Relaxed structures from a DFT study of self-trapped holes (a peroxide at charge +2) in amorphous In-Ga oxide (In:Ga = 1:2)

They can include metastable forms and reference structures, such as a clean host or a free molecule. Learned potentials proposed many of the starting structures, and made any amorphous part.

A periodic cell (Ga48In24O108, charge +2), relaxed in r2SCAN:
180
Lattice="13.0972 0 0 0 13.0972 0 0 0 13.0972" pbc="T T T"
O 10.557 9.358 0.078
O 0.807 5.995 0.173
O 3.099 8.991 0.314
Ga 10.212 11.178 0.364
Ga 13.038 1.86 0.542
O 0.561 10.517 0.469
O 8.331 10.817 0.49
O 11.15 12.762 0.702
In 4.593 0.189 0.832
Ga 2.739 3.448 0.786
O 3.504 5.432 0.875
O 5.75 11.528 0.952
Ga 8.411 5.949 1.081
O 6.671 5.654 1.225
O 12.75 8.169 1.224
O 6.359 1.459 1.294
O 3.272 1.717 1.416
Ga 11.149 4.207 1.4
O 0.673 0.545 1.57
O 11.553 2.433 1.557
O 9.031 7.681 1.709
In 9.946 1.093 1.784
O 9.396 4.545 1.912
Ga 0.1 6.509 1.893
In 1.775 9.111 2.031
In 12.821 11.8 1.989
Ga 7.009 10.778 2.058
In 10.946 8.665 2.241
O 10.916 10.785 2.319
O 3.291 12.284 2.34
Ga 2.227 0.674 2.529
O 12.544 4.866 2.48
O 6.8 8.985 2.465
O 2.344 3.985 2.61
Ga 3.046 5.731 2.645
O 1.74 7.037 2.591
Ga 6.772 2.069 2.934
O 3.545 9.41 3.159
O 8.556 1.591 3.281
O 0.666 10.292 3.304
O 8.17 11.771 3.251
O 11.775 7.183 3.409
Ga 8.214 8.086 3.387
O 6.917 3.785 3.516
O 10.71 13.055 3.501
O 4.519 6.255 3.593
Ga 3.887 11.14 3.641
Ga 8.645 4.471 3.673
In 5.163 8.257 3.718
O 5.699 11.108 3.765
Ga 9.89 11.219 3.868
O 8.743 6.25 4.008
O 9.597 9.263 4.024
O 0.34 12.723 3.972
O 5.837 0.923 4.09
O 2.529 1.309 4.239
Ga 13.028 4.585 4.244
Ga 2.271 3.219 4.339
O 0.286 2.778 4.402
Ga 6.796 12.379 4.401
O 10.853 0.819 4.681
Ga 12.823 1.114 4.782
O 4.096 3.225 4.811
O 9.928 3.518 4.775
In 5.458 4.784 4.832
O 7.006 7.868 4.834
Ga 1.073 11.253 4.821
O 1.648 4.954 4.925
Ga 4.229 1.393 5.011
Ga 9.206 1.812 5.015
Ga 11.188 6.959 5.102
O 2.897 11.527 5.195
O 11.909 5.28 5.523
O 10.591 11.337 5.642
O 4.897 9.039 5.75
O 7.213 4.92 5.927
Ga 8.046 6.549 5.852
O 2.066 7.971 6.036
O 11.962 8.338 6.085
O 7.275 12.602 6.108
O 9.719 7.226 6.211
O 8.022 2.022 6.332
In 10.027 9.372 6.298
Ga 10.776 4.104 6.369
O 4.549 5.849 6.398
Ga 6.595 8.986 6.443
O 8.041 10.113 6.407
O 0.576 10.594 6.449
O 4.542 0.304 6.478
O 12.839 0.616 6.544
In 2.517 5.926 6.59
Ga 0.514 8.761 6.588
Ga 6.407 1.002 6.903
Ga 3.526 8.794 6.895
Ga 11.302 12.554 6.867
O 2.372 2.348 6.996
O 5.754 2.739 7.01
Ga 3.349 12.044 6.997
O 9.326 4.585 7.322
Ga 7.506 3.652 7.358
O 7.207 7.479 7.367
O 10.322 0.896 7.517
Ga 7.459 11.448 7.646
Ga 1.165 1.198 7.682
O 11.84 3.327 7.716
O 3.478 10.375 7.868
O 1.893 12.628 7.962
In 4.016 2.832 8.146
O 1.394 5.174 8.183
In 5.518 6.243 8.282
O 3.562 7.526 8.262
O 6.282 10.073 8.259
O 11.61 5.963 8.445
O 10.066 9.192 8.378
O 11.81 11.731 8.446
O 0.585 8.744 8.498
O 6.623 13.092 8.465
In 0.632 11.006 8.644
Ga 11.486 1.742 8.731
Ga 12.826 4.614 8.699
O 7.136 4.976 8.761
Ga 9.788 5.486 8.808
O 4.143 4.773 8.923
O 8.78 11.752 8.937
O 7.921 2.621 8.965
In 8.691 0.758 9.097
O 0.168 1.56 9.211
In 8.128 8.407 9.161
In 11.61 7.907 9.257
Ga 4.851 10.507 9.41
O 4.132 12.277 9.53
O 4.855 1.854 9.744
Ga 2.524 4.912 9.73
O 9.59 7.017 9.802
O 6.418 7.437 9.801
In 2.246 8.16 9.776
In 10.431 10.796 9.802
Ga 5.661 0.173 10.187
O 10.412 1.337 10.166
O 2.4 3.151 10.176
Ga 7.739 3.974 10.198
O 9.569 4.501 10.396
O 12.98 4.085 10.494
O 11.947 9.585 10.476
O 1.516 11.122 10.515
O 4.112 9.188 10.581
O 1.88 6.269 10.722
Ga 2.76 12.45 10.771
O 7.488 0.4 10.94
Ga 0.81 2.293 10.922
O 8.651 9.593 10.866
O 5.912 11.227 10.934
Ga 3.781 2.159 11.229
O 11.87 6.824 11.248
Ga 5.439 7.893 11.192
O 2.258 0.994 11.331
Ga 10.175 5.901 11.509
In 7.885 11.477 11.452
O 1.329 8.617 11.614
O 10.052 11.963 11.618
O 4.487 6.467 11.726
O 6.935 3.728 11.815
Ga 10.687 0.709 11.903
Ga 12.929 5.315 11.896
O 5.093 0.827 12.001
O 12.449 1.394 11.963
In 12.414 8.733 12.318
Ga 1.878 10.298 12.291
O 3.258 11.602 12.412
In 7.156 1.771 12.5
O 4.052 3.422 12.524
O 8.796 6.58 12.475
O 6.321 8.752 12.553
In 2.625 6.931 12.679
In 4.85 10.248 12.684
O 11.278 4.91 12.821
In 8.455 8.665 12.822
O 1.111 3.117 12.946
In 5.415 4.977 12.893
O 9.238 1.423 12.962

A periodic cell (Ga48In24O108, charge +2), relaxed in HSE06:
180
Lattice="13.0972 0 0 0 13.0972 0 0 0 13.0972" pbc="T T T"
O 10.554 9.366 0.083
O 0.812 5.992 0.155
O 3.088 8.968 0.302
Ga 10.206 11.178 0.358
Ga 13.042 1.843 0.546
O 0.555 10.499 0.456
O 8.327 10.822 0.482
O 11.144 12.751 0.709
In 4.623 0.204 0.847
Ga 2.745 3.443 0.786
O 3.502 5.434 0.856
O 5.744 11.523 0.952
Ga 8.412 5.969 1.089
O 6.685 5.614 1.199
O 12.723 8.148 1.211
O 6.367 1.471 1.29
O 3.276 1.71 1.409
Ga 11.151 4.212 1.403
O 11.555 2.438 1.546
O 0.67 0.53 1.583
O 9.021 7.701 1.714
In 9.963 1.094 1.78
O 9.406 4.569 1.917
Ga 0.111 6.508 1.878
In 1.804 9.101 2.022
In 12.832 11.78 1.976
Ga 7 10.782 2.067
In 10.939 8.665 2.238
O 10.935 10.78 2.333
O 3.314 12.296 2.333
Ga 2.237 0.67 2.518
O 12.537 4.884 2.488
O 6.795 8.993 2.482
O 2.37 3.998 2.607
Ga 3.067 5.743 2.621
O 1.747 7.037 2.576
Ga 6.78 2.073 2.932
O 3.568 9.407 3.146
O 8.569 1.614 3.258
O 0.714 10.306 3.271
O 8.17 11.767 3.26
O 11.773 7.207 3.417
Ga 8.213 8.101 3.397
O 6.912 3.783 3.524
O 10.69 13.073 3.515
O 4.531 6.262 3.584
Ga 3.893 11.139 3.624
Ga 8.632 4.478 3.661
In 5.171 8.26 3.735
O 5.701 11.126 3.754
Ga 9.898 11.219 3.87
O 8.68 6.253 3.99
O 9.596 9.273 4.025
O 0.32 12.712 3.982
O 5.851 0.928 4.089
O 2.547 1.319 4.221
Ga 13.027 4.572 4.248
Ga 2.281 3.222 4.322
O 0.287 2.766 4.384
Ga 6.799 12.381 4.407
O 10.842 0.829 4.66
Ga 12.816 1.108 4.784
O 4.1 3.23 4.819
O 9.908 3.539 4.783
In 5.449 4.793 4.831
O 7.007 7.894 4.848
Ga 1.08 11.248 4.807
O 1.639 4.931 4.939
Ga 4.241 1.4 5.009
Ga 9.2 1.831 4.994
Ga 11.211 6.975 5.109
O 2.9 11.527 5.171
O 11.901 5.277 5.513
O 10.592 11.335 5.65
Ga 8.034 6.554 5.846
O 4.901 9.032 5.759
O 7.19 4.93 5.935
O 2.062 7.951 6.072
O 11.964 8.335 6.12
O 7.262 12.588 6.117
O 9.713 7.237 6.166
O 8.027 2.018 6.318
In 10.021 9.371 6.303
Ga 10.755 4.128 6.374
O 4.534 5.86 6.391
O 8.047 10.11 6.437
O 0.597 10.581 6.432
O 4.544 0.295 6.462
O 12.827 0.629 6.549
Ga 6.598 8.989 6.459
In 2.513 5.907 6.591
Ga 0.518 8.758 6.609
Ga 6.417 0.99 6.909
Ga 3.532 8.785 6.903
Ga 11.304 12.546 6.88
O 2.387 2.335 7.035
O 5.757 2.716 7.019
Ga 3.347 12.038 6.968
O 9.31 4.622 7.323
Ga 7.496 3.647 7.351
O 7.21 7.478 7.373
O 10.327 0.873 7.549
Ga 1.165 1.192 7.688
O 11.803 3.347 7.734
Ga 7.46 11.447 7.663
O 3.487 10.382 7.852
O 1.891 12.62 7.933
In 4.034 2.82 8.157
O 1.383 5.169 8.178
In 5.508 6.238 8.277
O 3.578 7.538 8.278
O 6.276 10.083 8.262
O 10.057 9.183 8.38
O 11.822 11.699 8.441
O 11.61 5.971 8.464
O 0.595 8.766 8.512
O 6.631 13.095 8.476
In 0.649 11.011 8.628
Ga 11.48 1.748 8.739
Ga 12.82 4.616 8.705
O 7.089 4.944 8.76
Ga 9.798 5.481 8.819
O 7.952 2.62 8.949
O 4.118 4.767 8.885
O 8.78 11.756 8.955
In 8.695 0.756 9.116
O 0.164 1.579 9.208
In 8.126 8.393 9.168
In 11.592 7.909 9.269
Ga 4.849 10.513 9.409
O 4.128 12.273 9.549
Ga 2.516 4.907 9.718
O 4.849 1.847 9.758
O 9.584 7.014 9.802
O 6.411 7.437 9.79
In 2.252 8.166 9.772
In 10.431 10.791 9.796
Ga 5.658 0.167 10.2
O 10.411 1.343 10.176
O 2.4 3.163 10.213
Ga 7.728 3.961 10.185
O 9.548 4.515 10.403
O 12.989 4.099 10.5
O 11.909 9.561 10.491
O 1.503 11.13 10.505
O 4.117 9.192 10.578
O 1.92 6.285 10.703
Ga 2.757 12.44 10.783
Ga 0.815 2.292 10.931
O 8.639 9.591 10.863
O 5.919 11.234 10.935
O 7.487 0.398 10.951
Ga 3.781 2.154 11.241
Ga 5.443 7.898 11.185
O 2.261 0.99 11.321
O 11.855 6.821 11.256
In 7.889 11.474 11.438
Ga 10.16 5.909 11.515
O 1.317 8.615 11.597
O 10.055 11.961 11.613
O 4.51 6.471 11.74
O 6.929 3.703 11.798
Ga 10.687 0.705 11.905
Ga 12.903 5.318 11.902
O 5.092 0.819 12.012
O 12.451 1.388 11.969
In 12.41 8.733 12.322
Ga 1.868 10.281 12.277
O 3.247 11.569 12.402
In 7.167 1.767 12.503
O 4.065 3.413 12.537
O 8.806 6.606 12.49
O 6.32 8.767 12.542
In 2.632 6.921 12.659
In 4.854 10.256 12.676
O 11.267 4.91 12.824
In 8.454 8.681 12.821
In 5.418 4.969 12.882
O 9.242 1.41 12.971
O 1.119 3.095 12.963

A periodic cell (Ga48In24O108, charge +1, net moment 1 μB), relaxed in r2SCAN:
180
Lattice="13.0972 0 0 0 13.0972 0 0 0 13.0972" pbc="T T T"
O 10.623 9.44 -0.001
O 0.961 5.952 0.177
O 3.158 9.029 0.316
Ga 10.228 11.212 0.324
Ga 13.016 1.791 0.539
O 0.629 10.425 0.536
O 8.345 10.869 0.454
O 11.156 12.781 0.669
In 4.456 0.086 0.805
Ga 2.699 3.208 0.86
Ga 8.671 6.124 0.92
O 3.875 5.885 0.977
O 5.729 11.52 0.966
O 12.646 8.046 1.178
O 6.249 1.342 1.294
Ga 11.181 4.2 1.332
O 7.021 5.452 1.281
O 0.69 0.429 1.445
O 3.172 1.554 1.528
O 11.551 2.428 1.534
O 9.125 7.828 1.623
O 9.471 4.683 1.795
In 9.995 1.041 1.914
Ga 0.179 6.472 1.861
Ga 7.055 10.85 2.032
In 12.827 11.759 1.987
In 1.838 9.142 2.066
In 11.018 8.688 2.344
O 10.944 10.809 2.31
O 12.559 4.866 2.426
O 6.786 9.049 2.37
O 3.198 12.144 2.366
O 2.535 4.035 2.545
Ga 3.156 5.813 2.636
O 1.772 7.061 2.599
Ga 2.076 0.488 2.672
Ga 6.629 1.971 2.92
Ga 7.94 4.732 3.001
O 8.456 1.652 3.236
O 3.58 9.389 3.209
O 6.411 3.729 3.32
Ga 8.192 8.249 3.3
O 8.228 11.848 3.253
O 0.637 10.245 3.352
O 11.809 7.181 3.528
O 10.881 0.146 3.628
O 8.141 6.407 3.706
Ga 3.923 11.121 3.694
O 4.533 6.287 3.751
In 5.209 8.285 3.777
O 5.743 11.119 3.783
Ga 10.037 11.472 3.858
O 0.458 12.793 3.889
O 9.612 9.347 3.998
O 0.302 2.621 4.143
O 5.821 0.887 4.195
Ga 2.234 3.14 4.244
Ga 12.955 4.41 4.174
O 2.592 1.263 4.255
Ga 6.851 12.371 4.445
O 8.967 4.083 4.518
Ga 12.346 1.086 4.574
Ga 1.061 11.301 4.823
Ga 9.04 2.234 4.888
In 5.36 4.693 4.934
O 1.562 4.847 4.875
O 7.039 8.188 4.866
O 3.964 3.205 4.986
Ga 4.21 1.373 5.095
O 10.863 2.313 5.199
Ga 11.246 6.788 5.197
O 2.902 11.514 5.226
O 11.812 5.03 5.467
Ga 7.928 6.606 5.643
O 10.611 11.366 5.667
O 4.852 9.07 5.809
O 7.227 4.898 5.885
O 9.635 7.16 6.005
O 2.075 7.899 6.068
In 10.011 9.336 6.188
O 7.235 12.569 6.173
O 11.953 8.13 6.31
O 12.754 0.537 6.365
O 8.025 2.011 6.358
Ga 10.969 3.677 6.437
O 0.529 10.545 6.403
In 2.466 5.829 6.497
O 4.509 5.79 6.478
Ga 6.559 9.06 6.52
O 4.509 0.319 6.588
Ga 0.523 8.726 6.562
O 8.083 10.1 6.591
Ga 6.415 1.011 6.932
Ga 11.317 12.538 6.946
O 5.744 2.753 7.021
Ga 3.511 8.752 6.956
Ga 3.326 12.023 7.027
O 2.274 2.349 7.082
O 9.473 4.298 7.283
O 7.163 7.445 7.291
Ga 7.569 3.618 7.369
Ga 1.034 1.147 7.586
O 10.367 0.816 7.748
Ga 7.448 11.47 7.731
O 12.025 3.2 7.889
O 3.377 10.349 7.93
O 1.819 12.598 7.896
In 3.979 2.782 8.148
O 1.483 5.183 8.22
O 6.187 10.137 8.245
In 5.559 6.22 8.305
O 3.64 7.525 8.336
O 10.109 9.171 8.291
O 11.673 5.872 8.389
O 6.629 0.027 8.515
O 0.66 8.73 8.485
O 11.855 11.673 8.483
Ga 12.925 4.586 8.749
O 7.299 5.023 8.721
Ga 9.832 5.362 8.7
In 0.679 10.956 8.661
Ga 11.522 1.682 8.943
O 7.837 2.608 9.013
O 4.272 4.701 9.002
In 11.671 7.866 9.105
In 8.227 8.334 9.059
O 8.74 11.751 9.068
In 8.698 0.786 9.167
O 0.211 1.38 9.278
Ga 4.809 10.525 9.442
O 4.1 12.297 9.552
O 9.683 6.943 9.654
O 4.839 1.876 9.777
Ga 2.644 4.928 9.752
O 6.498 7.464 9.755
In 2.279 8.147 9.792
In 10.456 10.74 9.789
Ga 5.64 0.208 10.217
Ga 7.754 3.987 10.219
O 10.338 1.462 10.317
O 2.437 3.183 10.254
O 9.601 4.475 10.368
O 11.974 9.506 10.409
O 13.039 4.053 10.534
O 4.152 9.176 10.629
O 1.527 11.134 10.569
O 1.961 6.261 10.751
O 8.684 9.576 10.776
Ga 2.752 12.481 10.819
Ga 0.838 2.26 10.938
O 5.912 11.242 10.94
O 7.462 0.434 10.985
O 11.979 6.793 11.159
Ga 5.523 7.878 11.158
Ga 3.808 2.222 11.29
In 7.918 11.492 11.332
O 2.284 1.022 11.406
Ga 10.282 5.899 11.388
O 4.62 6.398 11.645
O 1.371 8.608 11.63
O 10.061 11.975 11.583
O 6.918 3.729 11.835
O 12.444 1.382 11.948
Ga 13.038 5.324 11.899
Ga 10.657 0.718 11.995
O 5.05 0.856 12.027
O 8.913 6.692 12.315
In 12.429 8.693 12.276
Ga 1.926 10.283 12.322
O 3.299 11.619 12.441
O 6.393 8.724 12.532
In 7.148 1.754 12.575
O 4.026 3.474 12.681
In 2.756 6.961 12.674
In 4.908 10.216 12.687
O 11.352 4.95 12.775
In 8.54 8.768 12.753
O 1.098 3.069 13.004
In 5.491 5.009 12.996
O 9.205 1.393 13.094

A periodic cell (Ga48In24O108, charge +1, net moment 1 μB), relaxed in HSE06:
180
Lattice="13.0972 0 0 0 13.0972 0 0 0 13.0972" pbc="T T T"
O 9.213 1.381 0.004
O 0.987 5.909 0.123
O 3.176 8.997 0.289
Ga 10.229 11.212 0.306
Ga 13.013 1.765 0.541
O 8.348 10.878 0.452
O 0.661 10.36 0.589
O 11.153 12.763 0.679
In 4.48 0.098 0.825
Ga 2.699 3.199 0.857
Ga 8.69 6.154 0.921
O 3.879 5.859 0.96
O 5.727 11.518 0.969
O 12.461 7.899 1.102
O 6.258 1.366 1.293
Ga 11.176 4.202 1.335
O 7.04 5.459 1.255
O 0.68 0.405 1.457
O 3.165 1.544 1.52
O 11.556 2.433 1.534
O 9.132 7.852 1.632
O 9.474 4.707 1.794
Ga 0.219 6.449 1.768
In 10.015 1.037 1.913
Ga 7.054 10.857 2.043
In 12.844 11.725 1.989
In 1.913 9.167 2.064
O 10.975 10.777 2.328
O 12.514 4.933 2.446
In 11.029 8.66 2.4
O 6.786 9.061 2.396
O 3.223 12.157 2.376
O 2.518 4.048 2.532
O 1.783 7.081 2.515
Ga 3.165 5.818 2.613
Ga 2.078 0.481 2.671
Ga 6.645 1.984 2.922
Ga 7.92 4.762 2.972
O 8.473 1.659 3.225
O 3.63 9.403 3.198
O 6.425 3.741 3.324
Ga 8.191 8.255 3.309
O 0.692 10.248 3.338
O 8.236 11.854 3.258
O 10.879 0.149 3.633
O 4.533 6.292 3.732
O 8.152 6.413 3.706
O 11.875 7.307 3.69
Ga 3.946 11.133 3.7
In 5.22 8.276 3.789
O 5.758 11.153 3.783
Ga 10.048 11.469 3.852
O 0.46 12.79 3.896
O 9.595 9.361 4.008
O 0.291 2.645 4.143
O 5.828 0.905 4.187
O 2.597 1.286 4.239
Ga 2.229 3.155 4.226
Ga 12.949 4.439 4.178
O 9.001 4.083 4.472
Ga 6.867 12.392 4.453
Ga 12.355 1.09 4.579
Ga 1.071 11.296 4.816
Ga 9.054 2.223 4.878
In 5.351 4.71 4.938
O 1.557 4.856 4.874
O 7.033 8.17 4.873
O 3.963 3.221 4.963
Ga 4.214 1.394 5.09
O 10.864 2.314 5.211
O 2.907 11.509 5.216
Ga 11.27 6.814 5.3
O 11.805 5.034 5.481
Ga 7.922 6.606 5.652
O 10.61 11.356 5.668
O 4.852 9.061 5.806
O 7.194 4.922 5.888
O 9.623 7.196 6.011
O 2.07 7.894 6.094
In 9.938 9.36 6.186
O 7.24 12.603 6.179
O 8.007 2.044 6.322
O 12.749 0.539 6.373
Ga 10.969 3.676 6.447
O 0.512 10.539 6.378
In 2.45 5.826 6.5
O 4.479 5.808 6.467
O 11.958 8.077 6.538
Ga 6.551 9.064 6.523
O 8.032 10.152 6.527
O 4.508 0.316 6.564
Ga 0.534 8.736 6.601
Ga 6.414 1.02 6.941
O 5.729 2.744 7.024
Ga 3.519 8.749 6.963
Ga 3.332 12.022 7.008
Ga 11.323 12.521 6.951
O 2.293 2.326 7.117
Ga 7.554 3.635 7.344
O 9.464 4.315 7.263
O 7.158 7.464 7.301
Ga 1.04 1.133 7.592
Ga 7.442 11.483 7.73
O 10.368 0.789 7.761
O 12.007 3.192 7.902
O 3.423 10.364 7.91
O 1.817 12.578 7.875
In 3.989 2.772 8.169
O 1.47 5.173 8.215
In 5.546 6.221 8.29
O 3.662 7.546 8.35
O 10.018 9.194 8.273
O 6.205 10.139 8.258
O 11.656 5.839 8.404
O 6.62 0.031 8.52
O 0.73 8.794 8.505
O 11.852 11.644 8.484
O 7.263 5.005 8.717
Ga 9.818 5.342 8.705
In 0.682 10.97 8.673
Ga 12.919 4.571 8.753
Ga 11.521 1.667 8.942
O 7.851 2.604 8.984
O 4.256 4.699 8.971
In 11.618 7.867 8.98
In 8.2 8.319 9.082
O 8.735 11.762 9.066
In 8.697 0.786 9.178
O 0.21 1.375 9.275
Ga 4.817 10.53 9.44
O 9.675 6.94 9.622
O 4.092 12.29 9.583
Ga 2.639 4.922 9.739
O 4.84 1.872 9.794
O 6.482 7.447 9.755
In 2.296 8.163 9.802
In 10.437 10.724 9.784
Ga 5.634 0.2 10.231
Ga 7.728 3.967 10.202
O 10.336 1.465 10.315
O 2.444 3.189 10.277
O 9.565 4.484 10.369
O 11.911 9.423 10.352
O 13.057 4.035 10.53
O 4.162 9.183 10.629
O 1.503 11.142 10.588
O 2.027 6.287 10.728
O 8.664 9.585 10.773
Ga 0.846 2.249 10.942
O 5.917 11.252 10.944
Ga 2.752 12.464 10.853
O 7.46 0.435 10.991
O 11.968 6.743 11.136
Ga 5.531 7.885 11.165
Ga 3.809 2.213 11.303
In 7.918 11.495 11.326
O 2.287 1.017 11.4
Ga 10.271 5.899 11.374
O 1.338 8.6 11.63
O 10.058 11.981 11.568
O 4.66 6.399 11.671
O 6.914 3.704 11.828
Ga 12.997 5.291 11.894
Ga 10.651 0.717 11.989
O 5.045 0.842 12.04
O 12.44 1.367 11.951
In 12.381 8.623 12.223
O 8.941 6.723 12.322
Ga 1.91 10.253 12.325
O 6.405 8.75 12.521
O 3.282 11.586 12.455
In 7.162 1.746 12.58
O 4.037 3.459 12.694
In 2.781 6.941 12.655
In 4.912 10.226 12.683
O 11.335 4.912 12.764
In 8.555 8.791 12.751
O 1.097 3.037 13.015
In 5.5 4.994 12.993
O 10.623 9.468 13.034
